Relaxed crystal structures

Hf2In2N (P63/mmc), no spin, relaxed in r2SCAN:
{"group": "P6_3/mmc", "cell": {"a": 3.255, "c": 20.351}, "sites": [["Hf", "4f", "1/3", "2/3", 0.0608], ["In", "4f", "1/3", "2/3", 0.6804], ["N", "2a", 0, 0, 0]]}

Hf2Ge3Sb (Cmcm), relaxed in r2SCAN:
{"group": "Cmcm", "cell": {"a": 3.796, "b": 32.164, "c": 3.772}, "sites": [["Hf", "4c", 0, 0.0491, 0.25], ["Hf", "4c", 0, 0.3175, 0.25], ["Ge", "4c", 0, 0.4721, 0.25], ["Ge", "4c", 0, 0.6169, 0.25], ["Ge", "4c", 0, 0.8828, 0.25], ["Sb", "4c", 0, 0.2201, 0.25]]}

Hf2Ge3Te (Cmcm), relaxed in r2SCAN:
{"group": "Cmcm", "cell": {"a": 3.755, "b": 35.586, "c": 3.738}, "sites": [["Hf", "4c", 0, 0.0452, 0.25], ["Hf", "4c", 0, 0.3347, 0.25], ["Ge", "4c", 0, 0.475, 0.25], ["Ge", "4c", 0, 0.6062, 0.25], ["Ge", "4c", 0, 0.8937, 0.25], ["Te", "4c", 0, 0.2033, 0.25]]}

Hf4Ge5Te3 (C2/m), relaxed in r2SCAN:
{"group": "C2/m", "cell": {"a": 10.8, "b": 10.8, "c": 8.533, "beta": 90.6}, "sites": [["Hf", "4i", 0.883, 0, 0.2472], ["Hf", "4i", 0.3711, 0, 0.2518], ["Hf", "8j", 0.1265, 0.245, 0.2501], ["Ge", "4g", 0, 0.1245, 0], ["Ge", "4g", 0, 0.3753, 0], ["Ge", "8j", 0.2501, 0.1249, -0.0006], ["Ge", "4i", 0.1253, 0, 0.3429], ["Te", "4i", 0.6336, 0, 0.3842], ["Te", "8j", 0.3769, 0.2559, 0.3822]]}

Hf8Ge13Te3 (P-1), relaxed in r2SCAN:
{"group": "P-1", "cell": {"a": 7.602, "b": 7.563, "c": 16.164, "alpha": 90.19, "beta": 83.07, "gamma": 89.98}, "sites": [["Hf", "2i", 0.9744, 0.1262, 0.0982], ["Hf", "2i", 0.4749, 0.1259, 0.0984], ["Hf", "2i", 0.9743, 0.6255, 0.0985], ["Hf", "2i", 0.4748, 0.6255, 0.0997], ["Hf", "2i", 0.1511, 0.372, 0.3655], ["Hf", "2i", 0.6618, 0.3713, 0.368], ["Hf", "2i", 0.1499, 0.8844, 0.3638], ["Hf", "2i", 0.6616, 0.8826, 0.3656], ["Ge", "2i", 0.2357, 0.3757, 0.0561], ["Ge", "2i", 0.7356, 0.3757, 0.0555], ["Ge", "2i", 0.2357, 0.8752, 0.0558], ["Ge", "2i", 0.7355, 0.8753, 0.0554], ["Ge", "2i", 0.19, 0.127, 0.2318], ["Ge", "2i", 0.6902, 0.127, 0.2333], ["Ge", "2i", 0.1902, 0.6268, 0.2336], ["Ge", "2i", 0.6902, 0.6259, 0.2347], ["Ge", "2i", 0.9398, 0.3762, 0.2337], ["Ge", "2i", 0.4404, 0.3764, 0.2351], ["Ge", "2i", 0.94, 0.8775, 0.2321], ["Ge", "2i", 0.4398, 0.8762, 0.234], ["Ge", "2i", 0.8959, 0.1248, 0.418], ["Te", "2i", 0.3826, 0.1216, 0.4371], ["Te", "2i", 0.8945, 0.6334, 0.437], ["Te", "2i", 0.3816, 0.6338, 0.438]]}

Hf2Ge3Sb (P4mm), relaxed in r2SCAN:
{"group": "P4mm", "cell": {"a": 3.698, "c": 8.613}, "sites": [["Ge", "2c", 0.5, 0, 0], ["Hf", "1a", 0, 0, 0.2505], ["Sb", "1b", 0.5, 0.5, 0.4073], ["Ge", "1a", 0, 0, 0.6105], ["Hf", "1b", 0.5, 0.5, 0.7494]]}

Hf2Ge3Sb (P21/m), relaxed in r2SCAN:
{"group": "P2_1/m", "cell": {"a": 6.74, "b": 3.711, "c": 9.513, "beta": 93.07}, "sites": [["Hf", "2e", 0.2327, 0.25, 0.3413], ["Hf", "2e", 0.6958, 0.25, 0.1461], ["Ge", "2e", 0.1404, 0.25, 0.0506], ["Ge", "2e", 0.6143, 0.25, 0.4556], ["Sb", "2e", 0.1074, 0.25, 0.6497], ["Ge", "2e", 0.6241, 0.25, 0.8445]]}
